Relaxed surfaces of Pd3Au2Bi (P-3m1)

Miller indices refer to the conventional cell with roughly a = 4.7 Å, c = 5.7 Å. A slab's termination, or an adsorbate's site, needn't be the most stable one. Unless it was free, the lattice is the bulk crystal's, which may come from another functional.

A (11-20) slab with O2H added as an adsorbate (8 Au, 4 Bi, 1 H, 2 O and 12 Pd atoms), relaxed in RPBE with the first 12 atoms held:
27
Lattice="5.7485 0 0 0 8.1771 0 0 0 21.5416" pbc="T T F"
Bi 2.874 0 5.678
Au 0.817 2.8 5.948
Au 4.932 5.377 5.948
Pd 0 0 6.126
Pd 3.737 2.73 6.205
Pd 2.011 5.447 6.205
Pd 1.965 1.252 8.078
Pd 3.783 6.925 8.078
Pd 0 4.089 8.322
Au 4.897 1.399 8.435
Au 0.851 6.778 8.435
Bi 2.874 4.089 8.519
Bi 2.848 0.043 10.541
Au 4.868 5.493 10.571
Au 0.885 2.666 10.657
Pd 5.72 8.166 10.686
Pd 1.95 5.351 10.933
Pd 3.784 2.846 10.988
Pd 3.774 6.851 12.806
Pd 5.724 4.168 12.886
Au 5.084 1.335 13.04
Au 0.845 6.902 13.048
Pd 2.179 1.364 13.058
Bi 2.861 4.163 13.364
O 2.041 1.448 15.155
O 2.773 0.393 15.8
H 3.607 0.844 16.048

A (11-20) slab with O2H added as an adsorbate (8 Au, 4 Bi, 1 H, 2 O and 12 Pd atoms), relaxed in RPBE with the first 12 atoms held:
27
Lattice="5.7485 0 0 0 8.1771 0 0 0 21.5416" pbc="T T F"
Bi 2.874 0 5.678
Au 0.817 2.8 5.948
Au 4.932 5.377 5.948
Pd 0 0 6.126
Pd 3.737 2.73 6.205
Pd 2.011 5.447 6.205
Pd 1.965 1.252 8.078
Pd 3.783 6.925 8.078
Pd 0 4.089 8.322
Au 4.897 1.399 8.435
Au 0.851 6.778 8.435
Bi 2.874 4.089 8.519
Bi 2.951 0.049 10.522
Au 0.857 2.757 10.648
Au 4.957 5.504 10.623
Pd 0.095 0.036 10.694
Pd 2.018 5.394 10.947
Pd 3.796 2.91 11.016
Pd 2.087 1.399 12.834
Pd 3.777 6.839 12.831
Au 4.993 1.275 13.047
Pd 0.078 4.145 12.984
Au 0.876 6.953 13.077
Bi 2.891 4.142 13.446
O 4.907 3.829 14.956
O 5.139 4.924 15.925
H 5.156 4.4 16.749

A (11-20) slab (8 Au, 4 Bi and 12 Pd atoms), relaxed in RPBE with the first 12 atoms held:
24
Lattice="5.7485 0 0 0 8.1771 0 0 0 21.5416" pbc="T T F"
Bi 2.874 0 5.678
Au 0.817 2.8 5.948
Au 4.932 5.377 5.948
Pd 0 0 6.126
Pd 3.737 2.73 6.205
Pd 2.011 5.447 6.205
Pd 1.965 1.252 8.078
Pd 3.783 6.925 8.078
Pd 0 4.089 8.322
Au 4.897 1.399 8.435
Au 0.851 6.778 8.435
Bi 2.874 4.089 8.519
Bi 2.895 0.015 10.528
Au 0.863 2.705 10.602
Au 4.912 5.501 10.595
Pd 0.026 0.013 10.718
Pd 3.798 2.862 10.968
Pd 1.98 5.357 10.961
Pd 2.022 1.388 12.831
Pd 3.771 6.82 12.831
Pd 0.014 4.111 12.91
Au 4.944 1.302 13.088
Au 0.847 6.91 13.094
Bi 2.886 4.11 13.37
